Relaxed crystal structures

Gd3Ni (Pnma), relaxed in r2SCAN:
{"group": "Pnma", "cell": {"a": 6.964, "b": 9.914, "c": 6.321}, "sites": [["Gd", "4c", 0.0455, 0.25, 0.159], ["Gd", "8d", 0.1752, 0.0692, 0.6738], ["Ni", "4c", 0.3837, 0.25, 0.9299]]}

Gd3Ni2 (C2/m), relaxed in r2SCAN:
{"group": "C2/m", "cell": {"a": 13.396, "b": 3.722, "c": 9.722, "beta": 108.01}, "sites": [["Gd", "4i", 0.1318, 0, 1.0009], ["Gd", "4i", 0.3994, 0, 0.3227], ["Gd", "4i", 0.1429, 0, 0.3696], ["Ni", "4i", 0.5371, 0, 0.1393], ["Ni", "4i", 0.7398, 0, 0.2274]]}

Gd5Ni3 (P63/mcm), relaxed in r2SCAN:
{"group": "P6_3/mcm", "cell": {"a": 8.118, "c": 6.508}, "sites": [["Gd", "4d", "1/3", "2/3", 0], ["Gd", "6g", 0.2537, 0, 0.25], ["Ni", "6g", 0.6061, 0, 0.25]]}

Gd5Ni3 (P-1), relaxed in r2SCAN:
{"group": "P-1", "cell": {"a": 6.63, "b": 7.931, "c": 8.098, "alpha": 117.97, "beta": 91.47, "gamma": 91.48}, "sites": [["Gd", "2i", 0.0002, 0.1402, 0.3555], ["Gd", "2i", 0.2022, 0.508, 0.253], ["Gd", "2i", 0.2304, 0.7707, 0.005], ["Gd", "2i", 0.3062, 0.2654, 0.766], ["Gd", "2i", 0.4987, 0.202, 0.3331], ["Ni", "2i", 0.1798, 0.1075, 0.0085], ["Ni", "2i", 0.1858, 0.506, 0.597], ["Ni", "2i", 0.3235, 0.9167, 0.4147]]}

Gd2Ni (P63/mmc), relaxed in r2SCAN:
{"group": "P6_3/mmc", "cell": {"a": 3.762, "c": 12.94}, "sites": [["Ni", "2c", "1/3", "2/3", 0.25], ["Gd", "4f", "1/3", "2/3", 0.6173]]}

Gd2Ni (R-3m), relaxed in r2SCAN:
{"group": "R-3m", "cell": {"a": 4.051, "c": 16.831}, "sites": [["Ni", "3a", 0, 0, 0], ["Gd", "6c", 0, 0, 0.2493]]}

Gd5Ni2 (C2/c), relaxed in r2SCAN:
{"group": "C2/c", "cell": {"a": 16.623, "b": 6.388, "c": 6.97, "beta": 96.86}, "sites": [["Gd", "8f", 0.0952, 0.0962, 0.4158], ["Gd", "8f", 0.2133, 0.571, 0.3162], ["Gd", "4e", 0, 0.5735, 0.25], ["Ni", "8f", 0.108, 0.3068, 0.0759]]}

Gd5Ni3 (I4/mcm), relaxed in r2SCAN:
{"group": "I4/mcm", "cell": {"a": 7.126, "c": 14.497}, "sites": [["Gd", "4c", 0, 0, 0], ["Gd", "16l", 0.1728, 0.6728, 0.1459], ["Ni", "4a", 0, 0, 0.25], ["Ni", "8h", 0.3799, 0.8799, 0]]}

Gd3Ni (Cmcm), relaxed in r2SCAN:
{"group": "Cmcm", "cell": {"a": 3.669, "b": 12.129, "c": 9.844}, "sites": [["Gd", "4c", 0, 0.4086, 0.25], ["Gd", "8f", 0, 0.1398, 0.0677], ["Ni", "4c", 0, 0.735, 0.25]]}

Y3Ni (Pnma), no spin, relaxed in r2SCAN:
{"group": "Pnma", "cell": {"a": 6.845, "b": 9.707, "c": 6.387}, "sites": [["Y", "4c", 0.0356, 0.25, 0.1415], ["Y", "8d", 0.1753, 0.0687, 0.6835], ["Ni", "4c", 0.3918, 0.25, 0.9508]]}
